Relaxed structures: amorphous Si80Ca15Al5 oxynitride with 72% N

A learned potential made each cell by melting and quenching, and DFT then relaxed it at 0 K.

A cell of the glass, with its volume free (Al2Ca6N42O16Si35), relaxed in r2SCAN+rVV10:
101
Lattice="10.6394 0 0 0 10.6394 0 0 0 10.6394" pbc="T T T"
Si 7.266 8.939 0.01
O 9.323 6.313 0.08
O 0.764 8.405 0.127
N 3.212 3.897 0.273
Si 4.909 4.184 0.411
O 8.675 3.947 0.586
N 5.187 5.836 0.571
N 4.314 0.962 0.699
N 0.88 4.6 0.69
N 4.702 8.803 0.7
Si 8.559 2.336 0.848
O 7.033 1.881 0.949
Si 2.57 0.751 1.012
N 10.147 10.565 1.198
Ca 7.354 5.893 1.31
Si 0.528 9.265 1.447
Si 2.141 3.667 1.572
Si 5.585 1.702 1.657
N 7.192 8.676 1.703
O 2.042 2.073 1.904
N 2.109 9.889 1.931
N 5.198 3.371 1.973
Si 5.645 9.304 2.222
Ca 3.496 7.037 2.267
N 9.304 2.102 2.396
N 10.093 8.261 2.488
N 5.866 0.34 2.7
Si 9.855 0.531 2.832
O 2.847 4.512 2.842
Si 8.406 8.649 2.923
N 8.104 4.579 3.092
Si 4.552 4.291 3.294
Si 8.649 3.099 3.646
N 5.106 5.873 3.556
N 8.477 10.239 3.554
Si 0.348 7.466 3.654
Si 1.876 9.957 3.667
N 0.554 0.342 3.846
N 7.705 7.303 3.81
N 5.182 8.61 3.788
Si 7.077 0.488 4.01
Si 8.484 5.828 4.075
N 10.288 6.082 4.171
N 1.699 8.245 4.17
Si 5.968 7.09 4.336
N 7.488 2.106 4.436
O 3.241 10.521 4.429
N 4.588 3.261 4.639
O 10.121 3.393 4.618
Si 4.628 9.801 5.004
N 5.944 0.244 5.385
Ca 1.105 1.892 5.412
Al 5.919 2.188 5.376
Si 10.18 4.849 5.379
N 8.52 5.201 5.716
N 6.234 6.95 6.056
Si 4.185 3.721 6.183
O 4.082 8.997 6.344
O 9.935 9.807 6.316
O 2.588 3.252 6.566
N 0.634 5.193 6.627
Ca 0.802 8.28 6.641
N 3.792 5.357 6.696
Si 7.612 6.093 6.87
N 5.326 2.797 7.077
O 1.587 0.376 7.198
N 9.978 1.893 7.247
Si 2.214 4.773 7.15
Si 10.418 0.298 7.32
Si 5.148 6.321 7.294
N 6.427 5.276 7.843
N 8.9 6.735 7.787
Ca 6.724 0.501 7.925
Si 10.253 5.672 8.013
Si 3.979 8.959 7.988
O 7.679 2.807 8.151
Si 6.27 3.646 8.31
N 4.644 7.449 8.491
Si 9.294 2.662 8.56
N 2.348 8.876 8.574
O 2.13 4.59 8.731
N 4.559 10.39 8.673
N 0.515 6.891 8.775
Si 1.667 10.467 8.811
N 10.637 10.252 8.867
Ca 3.595 2.247 9.041
N 9.923 4.261 8.957
Al 9.435 7.572 9.411
Si 1.715 7.683 9.646
N 5.518 3.366 9.739
N 8.733 9.169 9.949
N 9.176 1.643 10.024
O 6.657 7.572 10.024
N 2.085 0.783 10.068
Si 4.978 7.201 10.25
O 6.509 10.351 10.241
Si 9.651 10.619 10.186
Si 2.241 5.127 10.276
Si 4.845 10.281 10.35
N 2.821 6.71 10.454
Si 9.938 4.793 10.625

A cell of the glass, with its volume free (Al2Ca7N40O16Si33), relaxed in r2SCAN+rVV10:
98
Lattice="10.5046 0 0 0 10.5046 0 0 0 10.5046" pbc="T T T"
O 4.384 3.134 0.293
Si 0.71 4.478 0.471
N 5.652 7.97 0.45
Si 1.53 9.819 0.546
N 10.223 5.862 0.733
Si 9.408 9.213 0.747
O 5.495 0.48 0.797
Si 7.289 8.002 0.896
O 1.559 1.046 0.992
N 3.021 8.952 0.993
Ca 7.881 1.146 1.157
N 0.453 8.891 1.542
N 7.993 9.345 1.739
Si 4.831 3.575 1.778
O 5.692 5.03 1.84
O 7.734 6.673 1.824
N 1.199 3.715 1.875
Si 9.139 5.845 2.033
O 8.467 4.323 2.105
Si 0.953 2.052 2.213
Al 2.01 8.14 2.361
Ca 4.755 9.812 2.535
N 6.254 2.816 2.589
O 10.025 1.422 2.766
Si 6.981 4.411 2.772
N 2.051 6.366 2.865
N 3.646 3.796 3.042
Si 2.136 4.646 2.959
N 9.738 6.348 3.578
Ca 9.307 8.861 3.686
N 1.661 2.025 3.779
Ca 4.632 6.558 3.811
N 4.338 1.216 3.9
O 2.827 8.72 3.883
Si 5.812 2.012 4.028
Si 3.274 2.44 4.18
Si 0.878 6.3 4.205
N 7.144 5.104 4.34
Si 10.472 0.949 4.403
O 6.705 0.75 4.465
N 1.246 4.671 4.466
N 0.727 10.014 4.547
O 8.986 0.29 4.828
Si 8.509 6.218 4.874
N 7.888 7.717 5.035
Si 1.221 3.14 5.14
O 5.829 2.988 5.32
N 5.108 8.272 5.269
Si 1.846 9.093 5.264
N 10.333 2.295 5.505
N 1.175 7.394 5.551
Si 7.711 0.515 5.738
Si 6.072 4.59 5.707
N 2.818 3.004 5.795
N 4.512 5.306 5.779
Si 6.616 8.216 5.944
Ca 4.71 10.493 5.939
N 9.52 5.87 6.307
N 6.987 9.788 6.568
N 2.675 9.659 6.749
Si 3.422 4.382 6.764
Ca 3.708 7.382 6.826
Si 0.582 6.39 6.925
N 7.986 1.629 6.987
Si 9.665 2.127 7.054
N 6.96 4.842 7.068
N 2.074 5.466 7.296
Si 8.553 4.983 7.42
N 9.56 3.64 7.721
O 6.82 7.737 7.742
O 9.277 9.24 7.915
N 0.082 1.16 8.062
Si 7.633 9.167 8.072
N 4.152 4.051 8.246
Si 2.66 10.372 8.32
Si 7.131 1.516 8.481
N 5.432 1.594 8.716
N 0.463 6.746 8.659
Si 10.242 10.212 8.828
N 2.791 1.521 8.954
Ca 5.847 5.704 8.955
Si 2.133 6.075 8.957
Si 4.111 2.654 9.122
N 8.533 5.306 9.203
N 3.505 7.055 9.222
O 4.224 9.668 9.182
N 7.097 10.362 9.18
Si 9.113 3.631 9.345
N 1.397 9.756 9.324
Al 1.02 1.768 9.58
O 7.853 2.549 9.588
Si 5.493 0.179 9.739
Si 9.599 6.568 9.754
N 10.457 3.166 10.234
O 2.019 5.001 10.178
N 8.671 7.936 10.226
Si 4.092 8.213 10.304
N 9.71 0.112 10.38

A cell of the glass, with its volume free (Al2Ca6N42O16Si35), relaxed in r2SCAN+rVV10:
101
Lattice="10.5939 0 0 0 10.5939 0 0 0 10.5939" pbc="T T T"
N 0.876 3.637 0.024
N 8.622 3.819 0.113
Ca 7.591 7.58 0.054
N 3.559 9.038 0.24
N 6.555 5.119 0.327
Si 3.402 7.364 0.432
Si 4.908 5.403 0.546
N 1.764 6.9 0.491
Si 2.134 10.062 0.572
Si 9.764 0.487 1.213
N 4.075 4.083 1.178
O 8.722 9.76 1.218
Ca 2.261 2.365 1.304
Si 7.5 4.092 1.382
O 10.219 7.501 1.379
N 4.354 6.657 1.706
N 0.833 0.251 1.876
N 6.588 2.758 1.87
N 4.155 1.329 1.997
Si 4.886 2.859 2.104
N 6.691 7.98 2.121
N 9.195 1.662 2.288
Si 1.01 7.121 2.325
Ca 10.217 3.977 2.5
Si 7.658 9.298 2.483
N 6.737 0.137 2.704
O 8.17 4.737 2.685
O 2.03 8.397 2.698
Si 7.567 1.638 2.758
Si 5.201 7.72 2.848
Al 3.744 5.251 2.92
N 1.863 5.55 2.87
Si 5.011 0.249 2.986
N 4.4 9.249 3.115
Si 0.653 0.631 3.592
O 1.068 2.284 3.681
N 4.561 3.688 3.652
N 8.612 8.9 3.84
N 0.173 7.05 3.936
Si 2.868 9.224 3.892
N 4.755 6.576 4.182
O 2.037 10.585 4.189
O 7.434 2.109 4.353
Si 1.205 5.792 4.414
N 4.885 1.008 4.558
Ca 6.82 4.589 4.57
Si 9.317 7.573 4.681
N 10.057 0.432 4.926
N 0.259 4.423 4.937
Si 4.363 2.607 4.953
Si 1.265 3.039 5.128
N 8.453 6.214 5.187
Si 8.682 9.917 5.201
Si 6.413 1.201 5.362
N 3.182 8.619 5.431
O 2.842 3.013 5.547
Si 3.764 6.991 5.49
N 2.316 6.003 5.688
Si 9.513 5.135 5.895
N 7.187 10.377 5.86
N 5.675 2.688 6.149
N 9.448 8.634 6.18
O 8.554 3.884 6.317
O 0.704 2.242 6.444
Si 10.274 0.967 6.533
O 8.829 1.447 7.125
N 10.403 5.864 7.183
Si 1.479 6.307 7.197
N 4.177 7.23 7.2
Ca 6.857 8.251 7.194
Si 3.096 8.692 7.156
N 1.5 8.02 7.521
Si 10.523 8.795 7.529
Si 8.46 2.926 7.629
N 0.309 10.501 7.737
Si 5.402 3.168 7.766
O 4.983 4.775 7.76
N 3.812 9.884 8.145
Ca 1.885 3.086 8.269
Si 3.963 5.911 8.298
N 4.034 2.393 8.386
N 2.287 5.397 8.423
N 7.014 3.239 8.502
O 9.81 3.3 8.515
Si 9.475 6.419 8.529
N 7.902 5.967 8.688
N 9.7 8.104 8.92
Si 3.767 0.887 8.985
O 6.086 8.601 9.33
Si 0.593 0.222 9.407
Si 7.493 4.578 9.545
Si 4.777 9.46 9.61
O 5.032 0.439 9.943
N 2.226 0.825 9.917
O 10.424 6.067 9.853
N 4.275 6.377 9.885
Si 9.986 2.968 10.142
Al 1.41 5.305 10.149
N 10.012 1.203 10.22
N 0.822 9.369 10.305
Si 0.23 7.762 10.407

A cell of the glass, with its volume free (Al2Ca7N40O16Si33), relaxed in r2SCAN+rVV10:
98
Lattice="10.5235 0 0 0 10.5235 0 0 0 10.5235" pbc="T T T"
O 0.725 9.706 0.17
Si 0.261 0.832 0.288
Si 6.5 6.697 0.462
N 3.734 10.407 0.546
N 0.864 6.822 0.56
O 4.984 6.047 0.705
Si 8.469 10.074 0.826
N 6.661 0.184 1.002
Ca 3.42 7.796 0.952
N 1.435 1.797 1.056
Si 1.809 3.468 1.096
Si 0.304 8.381 1.096
Si 7.228 1.957 1.169
O 5.803 2.841 1.213
N 9.413 0.839 1.315
N 9.114 8.573 1.309
O 8.618 4.158 1.562
Si 5.023 10.331 1.749
Al 2.771 0.799 1.861
N 7.108 6.828 2.022
N 3.164 3.569 2.206
N 0.758 4.246 2.378
Si 4.695 2.771 2.469
Al 1.043 6.458 2.501
N 1.325 8.316 2.462
N 4.907 8.855 2.479
Si 8.489 7.511 2.593
N 4.428 1.123 2.741
Si 9.58 4.749 2.71
O 7.563 2.073 2.786
N 9.767 6.382 2.891
Ca 5.387 5.656 2.959
Ca 0.107 1.681 3.219
O 1.804 0.26 3.263
Si 2.165 4.208 3.505
O 5.337 3.555 3.682
N 2.428 5.897 3.745
Si 1.708 9.255 3.799
N 8.439 8.43 4.063
Si 4.811 8.765 4.139
Si 7.958 2.665 4.224
N 8.936 4.087 4.17
O 1.823 2.986 4.598
N 3.089 8.701 4.573
O 8.941 1.42 4.746
N 4.88 7.088 4.727
Si 3.125 6.998 4.922
O 0.56 9.12 4.953
N 5.911 9.719 5.041
Ca 4.957 1.391 5.129
Si 9.688 8.37 5.251
Si 7.386 9.017 5.329
O 6.923 2.683 5.468
Si 9.387 5 5.653
N 9.952 6.769 5.894
N 0.476 4.558 6.025
O 5.634 5.16 6.141
Si 5.753 6.773 6.142
Si 1.167 3.01 6.181
O 3.996 2.993 6.181
O 7.202 7.513 6.175
N 8.827 9.636 6.231
Si 9.266 0.814 6.266
N 0.38 1.394 6.442
N 2.476 6.636 6.488
Si 0.842 6.087 6.751
N 8.332 4.589 6.876
Si 7.488 3.16 6.983
Si 4.81 4.043 6.997
N 8.285 1.689 7.45
N 5.018 7.296 7.531
N 1.751 2.947 7.766
O 6.086 3.326 7.822
Si 3.503 6.545 7.94
Si 1.155 1.359 8.055
Ca 8.448 6.548 8.133
N 3.821 4.84 8.215
N 0.584 6.413 8.379
N 2.331 0.254 8.492
Ca 1.35 8.738 8.616
Si 4.85 8.405 8.828
N 5.125 10.178 8.82
Si 2.817 3.551 8.926
Si 8.655 1.393 9.098
N 10.376 1.306 9.227
N 3.291 7.732 9.177
Si 3.699 0.657 9.443
N 3.815 2.368 9.59
N 8.147 10.296 9.586
Si 6.494 9.896 9.825
Ca 5.426 4.111 9.94
O 9.873 4.646 9.88
Si 0.695 5.618 9.859
N 7.349 5.54 9.998
N 6.183 8.194 10.008
N 7.897 2.61 10.181
N 1.914 4.384 10.189
Si 8.409 4.321 10.464

A cell of the glass, with its volume free (Al2Ca6N42O16Si35), relaxed in r2SCAN+rVV10:
101
Lattice="10.6441 0 0 0 10.6441 0 0 0 10.6441" pbc="T T T"
N 5.182 6.014 0.041
Ca 1.134 5.65 0.052
Si 7.905 2.312 0.256
Si 2.485 3.128 0.262
N 9.59 5.996 0.631
Si 3.307 0.374 0.742
Si 8.95 7.582 0.749
Si 5.088 2.209 0.804
N 7.233 7.523 0.911
Si 4.528 4.906 1.195
O 2.705 7.378 1.263
N 4.836 0.679 1.597
N 1.914 0.427 1.693
N 7.671 10.122 1.735
N 5.168 3.51 1.845
N 8.112 2.162 1.938
N 2.315 3.177 2.017
N 9.675 8.002 2.255
O 5.276 8.779 2.327
Si 5.946 10.281 2.317
Si 6.449 7.624 2.408
Si 1.467 1.808 2.591
Al 9.84 6.126 2.642
N 1.036 5.711 2.654
Si 2.368 6.831 2.744
N 3.581 5.434 2.802
O 5.894 6.167 2.779
Si 8.644 9.15 2.944
O 0.028 2.557 3.03
Al 9.018 3.285 3.133
Si 2.095 4.447 3.104
Si 7.931 1.065 3.305
N 8.724 5.051 3.718
N 7.444 8.141 3.691
N 6.328 0.439 3.775
Ca 4.492 2.246 3.953
Si 4.936 5.596 3.96
N 2.423 7.812 4.033
Ca 2.105 10.031 4.045
N 9.04 10.455 3.952
O 2.09 1.584 4.095
N 8.307 2.265 4.483
O 2.195 4.189 4.749
N 5.868 4.531 4.967
Si 7.625 4.937 5.071
N 4.499 6.557 5.291
N 4.066 0.002 5.392
Si 5.748 0.158 5.419
Ca 0.35 2.087 5.393
Si 7.298 8.106 5.379
Si 3.002 7.31 5.502
Si 9.338 10.245 5.657
N 0.371 10.311 5.823
O 6.329 9.298 5.91
Si 7.653 2.144 6.036
O 10.604 4.438 6.023
N 7.175 6.481 6.026
O 8.779 8.674 5.972
N 6.041 1.663 6.212
Si 1.614 4.659 6.274
Si 5.514 5.687 6.424
N 8.019 3.867 6.489
N 1.946 6.297 6.502
N 8.623 0.79 6.78
N 3.082 8.44 6.793
Si 3.648 10.038 6.883
Si 9.515 4.051 7.245
Si 0.908 10.057 7.37
N 2.021 3.585 7.513
O 2.358 0.146 7.587
Ca 9.078 7.143 7.655
Si 2.067 7.443 7.773
N 10.097 2.571 7.905
N 4.805 5.18 7.88
Ca 4.445 2.571 7.962
N 0.652 8.393 8.069
O 4.794 10.265 8.06
Si 9.356 1.106 8.381
N 10.098 5.036 8.576
N 10.613 0.016 8.675
Si 0.761 3.422 8.66
O 5.671 7.948 9.128
N 7.74 6.194 9.232
N 2.799 6.98 9.278
Si 4.085 5.669 9.36
Si 5.145 9.456 9.422
Si 0.011 9.201 9.517
N 8.563 1.012 9.948
Si 8.894 5.186 9.9
Si 6.514 6.88 10.122
O 6.445 10.112 10.095
N 9.109 8.87 10.191
N 0.966 3.246 10.268
O 8.467 3.7 10.34
O 6.315 2.267 10.38
N 3.698 9.557 10.421
N 3.602 1.883 10.477
Si 2.664 8.225 10.529
N 3.322 4.586 10.56
O 1.105 8.721 10.609
Si 7.982 10.172 10.625

A cell of the glass, with its volume free (Al2Ca7N40O16Si33), relaxed in r2SCAN+rVV10:
98
Lattice="10.5079 0 0 0 10.5079 0 0 0 10.5079" pbc="T T T"
Ca 4.8 1.006 0.081
Si 10.291 4.286 0.148
N 6.208 8.823 0.129
N 4.57 6.327 0.154
Si 8.322 0.626 0.423
N 7.081 1.712 0.353
O 1.268 5.019 0.525
Ca 9.93 7.248 0.493
Si 1.893 9.913 0.584
N 9.918 0.932 1.036
Si 0.75 1.94 1.148
N 6.362 4.513 1.426
N 9.299 4.775 1.44
Si 4.789 5.294 1.503
O 7.636 7.117 1.535
N 8.264 9.712 1.509
N 2.189 0.882 1.552
Si 6.803 2.811 1.607
Si 6.992 8.618 1.743
N 0.65 9.089 1.744
N 3.521 4.021 1.788
O 5.291 2.175 2.146
Si 1.809 4.441 2.062
Si 9.756 10.168 2.149
Al 7.764 5.515 2.188
N 0.661 3.163 2.332
N 8.157 2.679 2.723
Si 9.492 3.893 3.008
N 4.659 6.092 3.006
Si 4.258 3.051 3.116
Si 2.696 0.71 3.218
N 1.704 5.615 3.205
O 2.765 8.03 3.304
Si 1.244 8.651 3.31
N 6.354 8.796 3.336
O 4.076 10.329 3.404
Si 3.08 6.435 3.599
N 9.416 0.309 3.735
N 8.523 5.322 3.821
Si 8.064 1.426 3.897
N 2.995 2.2 3.968
Si 5.526 10.063 4.134
N 1.576 10.219 4.086
N 6.409 0.983 4.247
N 5.335 3.709 4.37
N 0.265 7.869 4.366
Si 5.125 5.437 4.546
O 10.124 3.715 4.599
Si 0.183 0.316 4.89
Al 6.606 8.013 5.051
Si 6.294 2.398 5.294
Ca 0.581 5.58 5.268
Si 7.994 5.877 5.312
N 3.628 6.2 5.261
N 6.356 6.229 5.301
N 8.066 2.322 5.377
Ca 3.037 8.855 5.522
Si 2.173 2.457 5.551
N 0.56 1.736 5.652
Si 9.968 8.307 5.73
N 8.328 7.725 5.821
N 5.332 9.228 5.751
Si 9.649 2.774 5.885
N 2.203 3.989 6.118
O 10.131 9.893 6.141
O 2.929 1.386 6.569
Si 3.198 5.205 6.604
N 5.525 2.269 6.78
N 8.627 5.423 6.854
N 10.473 7.382 7.091
N 9.61 2.956 7.528
O 4.565 4.861 7.469
Si 8.835 7.026 7.477
Si 5.289 9.316 7.51
Si 4.172 1.588 7.618
N 2.317 8.703 7.594
O 2.261 6.022 7.714
O 6.816 9.631 7.914
Si 5.509 3.536 8.004
Si 8.59 4.15 8.064
Si 1.376 7.415 8.084
Ca 10.37 0.881 8.241
N 4.263 10.495 8.239
N 6.982 4.042 8.548
O 4.949 7.977 8.491
Si 2.769 9.708 8.831
N 4.28 2.695 8.937
N 8.237 7.551 8.959
Si 7.456 9.015 9.278
O 9.465 4.878 9.36
Ca 3.002 4.69 9.532
O 8.528 10.282 9.515
N 1.511 0.061 9.581
O 0.99 7.323 9.612
Ca 6.825 5.872 9.869
O 0.466 2.807 10.226
Si 4.666 7.98 10.181
N 3.346 9.084 10.472
